Relaxed surfaces of TaCrGe (P-62m)

Miller indices refer to the conventional cell with roughly a = 6.7 Å, c = 3.3 Å. A slab's termination, or an adsorbate's site, needn't be the most stable one. Unless it was free, the lattice is the bulk crystal's, which may come from another functional.

A (11-21) slab (15 Cr, 15 Ge and 15 Ta atoms), relaxed in PBEsol with the first 15 atoms held:
45
Lattice="7.4633 0 0 -1.5407 7.3025 0 0 0 25.4766" pbc="T T F"
Ta 6.511 2.525 10.745
Ta 1.126 6.892 10.745
Ge 5.192 0.267 10.976
Ge -0.81 5.136 10.976
Cr 1.418 1.748 12.186
Ge 2.921 3.602 12.151
Ta 5.588 6.89 12.612
Cr 5.197 4.039 12.721
Cr 2.879 5.919 12.721
Ta 4.127 1.391 13.095
Ta 0.509 4.326 13.095
Ge 6.653 2.068 13.326
Ge 0.65 6.937 13.326
Cr 2.879 3.549 14.536
Ge 4.382 5.403 14.501
Ge 0.098 0.121 7.243
Cr 4.536 5.593 7.752
Cr 2.317 0.509 8.181
Cr 0.019 2.372 8.181
Ta 2.602 3.209 8.199
Ge 5.22 3.292 8.161
Ge 2.143 5.787 8.161
Ta 5.14 0.657 8.488
Ta -0.419 5.165 8.488
Cr 5.853 7.217 9.782
Ge 1.428 1.761 9.925
Ta 4.126 5.087 10.179
Cr 3.758 2.269 10.302
Cr 1.444 4.146 10.302
Ta 1.012 1.248 15.1
Cr 5.905 0.415 15.207
Cr -0.813 5.864 15.207
Ta 5.615 3.191 15.465
Ta 1.963 6.153 15.465
Ge 3.59 1.476 15.583
Ge 0.703 3.818 15.583
Cr 4.291 5.291 16.915
Ta 2.665 3.286 17.206
Cr 2.189 0.323 17.281
Cr -0.136 2.208 17.281
Ge 5.78 7.127 17.407
Ta 4.903 0.758 17.572
Ta -0.271 4.954 17.572
Ge 5.195 3.3 18.176
Ge 2.157 5.765 18.176

A (20-21) slab (15 Cr, 15 Ge and 15 Ta atoms), relaxed in PBEsol with the first 16 atoms held:
45
Lattice="6.6933 0 0 3.3466 8.7866 0 0 0 25.1289" pbc="T T F"
Cr 1.724 1.241 11.145
Ta 4.692 7.25 11.806
Ge 3.347 4.997 11.871
Ta 4.003 2.481 12.234
Ge 6.693 2.481 12.234
Cr 5.831 4.707 12.201
Cr 5.831 0.256 12.266
Ge 6.693 8.753 12.597
Ta 8.038 6.499 12.661
Cr 1.724 3.722 13.323
Ta 1.345 0.944 13.984
Ge 3.347 7.478 14.049
Cr 5.831 2.737 14.444
Ta 4.003 4.963 14.412
Ge 6.693 4.963 14.412
Cr 5.831 7.188 14.379
Ge 6.659 8.698 7.359
Ge 3.505 6.335 7.634
Ta 4.777 2.075 7.731
Ge 6.805 3.736 7.918
Cr 9.118 8.572 7.961
Cr 2.563 4.156 8.116
Ta 7.579 6.303 8.087
Ta 1.382 1.429 8.425
Cr 5.073 7.611 8.972
Ta 4.711 4.783 9.514
Ge 3.335 2.507 9.743
Cr 5.845 2.222 9.966
Cr 9.164 6.524 10.001
Ta 7.368 8.768 10.039
Ge 3.344 8.759 10.113
Ta 8.011 4.026 10.419
Ge 6.655 6.265 10.448
Ge 3.32 2.441 14.727
Ta 4.799 0.217 14.861
Cr 8.402 6.22 15.562
Ta 1.387 3.525 16.058
Ta 4.06 7.439 16.42
Cr 2.694 0.771 16.498
Cr 5.664 5.132 16.484
Ge 6.888 1.243 16.59
Ta 4.758 2.792 16.77
Ge 6.613 7.217 16.943
Ge 3.288 5.01 17.125
Cr 4.641 0.293 17.312

A (10-11) slab (24 Cr, 24 Ge and 24 Ta atoms), relaxed in PBEsol:
72
Lattice="6.6933 0 0 0 13.3418 0 0 0 26.3756" pbc="T T F"
Cr 1.611 12.48 7.777
Ta 1.374 1.801 8.112
Ta 4.696 8.642 8.142
Ge 3.281 10.756 8.053
Ge 6.653 4.066 8.186
Cr 2.353 4.461 8.455
Cr 5.739 11.14 8.454
Ge 6.295 0.058 8.61
Ge 3.391 6.526 8.624
Ge 3.624 2.477 9.017
Ta 0.728 6.475 9.033
Ta 3.723 13.193 8.968
Ge 0.3 9.101 9.071
Cr 2.62 8.715 9.563
Cr 5.896 2.141 9.653
Ta 4.771 4.625 9.991
Ta 1.33 11.36 9.993
Cr 1.678 0.787 10.274
Cr 5.093 7.501 10.289
Ta 4.734 10.324 10.529
Ta 1.395 3.611 10.559
Cr 2.475 6.189 10.936
Cr 5.834 12.852 11.046
Ge 0.016 5.763 11.326
Ge 3.344 12.429 11.321
Ta 3.986 1.633 11.721
Ge 0.007 1.614 11.794
Ta 0.649 8.293 11.774
Ge 3.356 8.285 11.766
Ge 3.369 4.145 12.183
Ge 0.001 10.786 12.223
Cr 5.827 3.741 12.44
Cr 2.457 10.391 12.444
Ta 4.721 6.284 12.906
Ta 1.351 12.938 12.918
Cr 1.751 2.471 13.192
Cr 5.098 9.102 13.184
Ta 1.374 5.289 13.47
Ta 4.697 11.977 13.458
Cr 5.804 1.182 13.932
Cr 2.48 7.832 13.936
Ge 3.348 0.787 14.152
Ge 0.022 7.428 14.193
Ge 0.01 3.289 14.61
Ta 3.996 3.281 14.601
Ge 3.353 9.959 14.581
Ta 0.64 9.94 14.655
Ge 3.363 5.81 15.05
Ge 6.691 12.486 15.055
Cr 2.488 12.063 15.329
Cr 5.821 5.384 15.44
Ta 1.387 1.249 15.846
Ta 4.742 7.963 15.817
Cr 1.746 4.072 16.087
Cr 5.025 10.786 16.102
Ta 4.677 0.213 16.382
Ta 1.425 6.948 16.385
Cr 2.549 9.432 16.722
Cr 5.967 2.858 16.812
Ge 3.647 2.472 17.305
Ta 4.074 5.099 17.343
Ge 0.278 9.097 17.358
Ta 0.377 11.722 17.408
Ge 0.044 5.047 17.751
Ge 2.948 11.515 17.765
Cr 2.392 0.433 17.921
Cr 5.7 7.113 17.92
Ta 1.35 2.931 18.233
Ge 3.306 7.507 18.19
Ge 6.628 0.818 18.323
Ta 4.72 9.772 18.264
Cr 4.958 12.435 18.598

A (10-10) slab (9 Cr, 9 Ge and 9 Ta atoms), relaxed in PBEsol with the first 13 atoms held:
27
Lattice="3.3017 0 0 0 6.6933 0 0 0 30.7969" pbc="T T F"
Cr 1.651 4.208 11.754
Cr 1.651 1.623 13.247
Ge 0 3.347 13.247
Ta 0 6.037 13.247
Cr 1.651 4.208 14.739
Ge 1.651 0 15.179
Ta 0 2.002 15.576
Ta 0 5.348 16.713
Ge 1.651 3.347 17.111
Cr 1.651 0.862 17.55
Ge 0 0 19.043
Ta 0 2.69 19.043
Cr 1.651 4.97 19.043
Ge 0 6.607 7.129
Cr 1.651 4.814 7.545
Ta 0 2.667 7.704
Cr 1.651 0.877 8.787
Ge 1.651 3.358 9.514
Ta 0 5.403 9.618
Ta 0 1.963 10.958
Ge 1.651 6.654 11.263
Cr 1.651 0.89 20.6
Ge 1.651 3.407 20.91
Ta 0 5.38 21.486
Ta 0 2.039 22.353
Ge 1.651 0.025 23.195
Cr 1.651 4.189 23.176
